Relaxed crystal structures

Ca2HgO2Cl2 (C2/m), relaxed in r2SCAN+rVV10:
{"group": "C2/m", "cell": {"a": 12.596, "b": 3.753, "c": 6.73, "beta": 116.45}, "sites": [["Ca", "4i", 0.2324, 0, 0.7692], ["Hg", "2a", 0, 0, 0], ["O", "4i", 0.1667, 0, 0.0352], ["Cl", "4i", 0.3866, 0, 0.5663]]}

HgCl (I4/mmm), relaxed in r2SCAN+rVV10:
{"group": "I4/mmm", "cell": {"a": 4.411, "c": 11.014}, "sites": [["Hg", "4e", 0, 0, 0.1161], ["Cl", "4e", 0, 0, 0.3389]]}

Hg3O2Cl2 (P21/c), relaxed in r2SCAN+rVV10:
{"group": "P2_1/c", "cell": {"a": 6.258, "b": 6.893, "c": 6.877, "beta": 113.64}, "sites": [["Hg", "2b", 0.5, 0, 0], ["Hg", "4e", 0.9153, 0.8632, 0.7625], ["O", "4e", 0.1692, 0.1055, 0.938], ["Cl", "4e", 0.2885, 0.8754, 0.554]]}

Hg3O2Cl2 (I213), relaxed in r2SCAN:
{"group": "I2_13", "cell": {"a": 8.696}, "sites": [["Hg", "12b", 0.2838, 0, 0.25], ["O", "8a", 0.2382, 0.2382, 0.2382], ["Cl", "8a", 0.0019, 0.0019, 0.0019]]}

CaHg6Cl8 (R-3), relaxed in r2SCAN+rVV10:
{"group": "R-3", "cell": {"a": 11.086, "c": 13.795}, "sites": [["Ca", "3a", 0, 0, 0], ["Hg", "18f", 0.0998, 0.2705, 0.257], ["Cl", "18f", -0.0079, 0.2126, 0.0967], ["Cl", "6c", 0, 0, 0.3162]]}

CaHg2Cl4 (P21/c), relaxed in r2SCAN+rVV10:
{"group": "P2_1/c", "cell": {"a": 8.522, "b": 7.029, "c": 6.644, "beta": 94.29}, "sites": [["Ca", "2a", 0, 0, 0], ["Hg", "4e", 0.4042, 0.9841, 0.3419], ["Cl", "4e", 0.3077, 0.8997, 0.9869], ["Cl", "4e", 0.1052, 0.156, 0.3542]]}

CaHgCl4 (P21/c), relaxed in r2SCAN+rVV10:
{"group": "P2_1/c", "cell": {"a": 7.494, "b": 6.568, "c": 7.185, "beta": 114.52}, "sites": [["Ca", "2a", 0, 0, 0], ["Hg", "2d", 0.5, 0, 0.5], ["Cl", "4e", 0.3786, 0.8549, 0.1475], ["Cl", "4e", 0.1276, 0.1546, 0.3825]]}

CaHgCl4 (P21/c), relaxed in r2SCAN+rVV10:
{"group": "P2_1/c", "cell": {"a": 7.979, "b": 6.143, "c": 7.588, "beta": 118.91}, "sites": [["Ca", "2a", 0, 0, 0], ["Hg", "2d", 0.5, 0, 0.5], ["Cl", "4e", 0.3354, 0.7601, 0.2092], ["Cl", "4e", 0.1664, 0.2497, 0.3339]]}

CaHgCl4 (P21/c), relaxed in r2SCAN:
{"group": "P2_1/c", "cell": {"a": 8.216, "b": 6.223, "c": 7.659, "beta": 119.74}, "sites": [["Ca", "2a", 0, 0, 0], ["Hg", "2d", 0.5, 0, 0.5], ["Cl", "4e", 0.3364, 0.7686, 0.2128], ["Cl", "4e", 0.1595, 0.2408, 0.3398]]}

CaHgCl4 (P2/c), relaxed in r2SCAN+rVV10:
{"group": "P2/c", "cell": {"a": 6.228, "b": 7.841, "c": 6.621, "beta": 95.82}, "sites": [["Hg", "2f", 0.5, 0.6768, 0.25], ["Ca", "2e", 0, 0.1462, 0.25], ["Cl", "4g", 0.2458, 0.1062, 0.9399], ["Cl", "4g", 0.2517, 0.3917, 0.4508]]}

CaHgCl4 (I41/a), relaxed in r2SCAN+rVV10:
{"group": "I4_1/a", "origin": 2, "cell": {"a": 6.612, "c": 13.783}, "sites": [["Hg", "4a", 0, 0.25, 0.125], ["Ca", "4b", 0, 0.25, 0.625], ["Cl", "16f", 0.1857, 0.972, 0.2135]]}

CaHgCl4 (Pc), relaxed in r2SCAN+rVV10:
{"group": "Pc", "cell": {"a": 6.612, "b": 6.507, "c": 7.118, "beta": 97.61}, "sites": [["Ca", "2a", 0.275, 0.7869, 0.208], ["Hg", "2a", 0.7435, 0.7253, 0.8128], ["Cl", "2a", 0.03, 0.0053, 0.4161], ["Cl", "2a", 0.9368, 0.4723, 0.6147], ["Cl", "2a", 0.4102, 0.4372, 0.4073], ["Cl", "2a", 0.5376, 0.9457, 0.5496]]}

CaHgCl4 (P4/nbm), relaxed in r2SCAN+rVV10:
{"group": "P4/nbm", "origin": 2, "cell": {"a": 6.783, "c": 6.487}, "sites": [["Ca", "2a", 0.25, 0.25, 0], ["Hg", "2d", 0.75, 0.25, 0.5], ["Cl", "8m", 0.056, 0.944, 0.2345]]}
